Relaxed surfaces of Ba3AlN3 (P21/c)

Miller indices refer to the conventional cell with roughly a = 7.7 Å, b = 6.7 Å, c = 10.7 Å, beta = 95.3°. A slab's termination, or an adsorbate's site, needn't be the most stable one. Unless it was free, the lattice is the bulk crystal's, which may come from another functional.

A (100) slab (8 Al, 24 Ba and 24 N atoms), relaxed in r2SCAN:
56
Lattice="6.6873 0 0 0 10.676 0 0 0 29.2191" pbc="T T F"
Ba 1.545 2.283 7.485
Ba 1.799 7.621 7.485
Ba 4.596 4.464 8.034
Ba 5.435 9.802 8.034
N 3.638 2.019 8.657
N 6.393 7.357 8.657
N 1.043 0.402 8.993
N 2.3 5.74 8.993
Al 2.844 0.609 9.714
Al 0.5 5.947 9.714
N 6.183 4.346 9.957
N 3.848 9.684 9.957
Ba 5.79 1.731 10.46
Ba 4.24 7.069 10.46
Ba 2.368 3.675 10.953
Ba 0.976 9.013 10.953
N 3.05 1.095 11.6
N 0.294 6.433 11.6
Al 6.064 4.761 11.915
Al 3.967 10.099 11.915
N 4.293 5.01 12.616
N 5.738 10.348 12.616
N 0.307 3.415 12.939
N 3.036 8.753 12.939
Ba 1.202 0.911 13.409
Ba 2.142 6.249 13.409
Ba 4.508 2.471 13.615
Ba 5.523 7.809 13.615
Ba 1.164 3.625 15.604
Ba 2.18 8.963 15.604
Ba 4.546 5.186 15.81
Ba 5.485 10.524 15.81
N 3.651 2.682 16.28
N 6.38 8.019 16.28
N 0.95 1.087 16.603
N 2.394 6.425 16.603
Al 2.72 1.335 17.304
Al 0.624 6.673 17.304
N 6.394 5.001 17.619
N 3.637 10.339 17.619
Ba 5.711 2.421 18.266
Ba 4.319 7.759 18.266
Ba 2.447 4.365 18.759
Ba 0.897 9.703 18.759
N 2.839 1.75 19.263
N 0.504 7.088 19.263
Al 3.843 0.149 19.505
Al 6.188 5.487 19.505
N 5.644 0.356 20.226
N 4.387 5.694 20.226
N 0.294 4.077 20.562
N 3.049 9.415 20.562
Ba 1.253 1.632 21.185
Ba 2.091 6.97 21.185
Ba 4.889 3.813 21.734
Ba 5.142 9.151 21.734
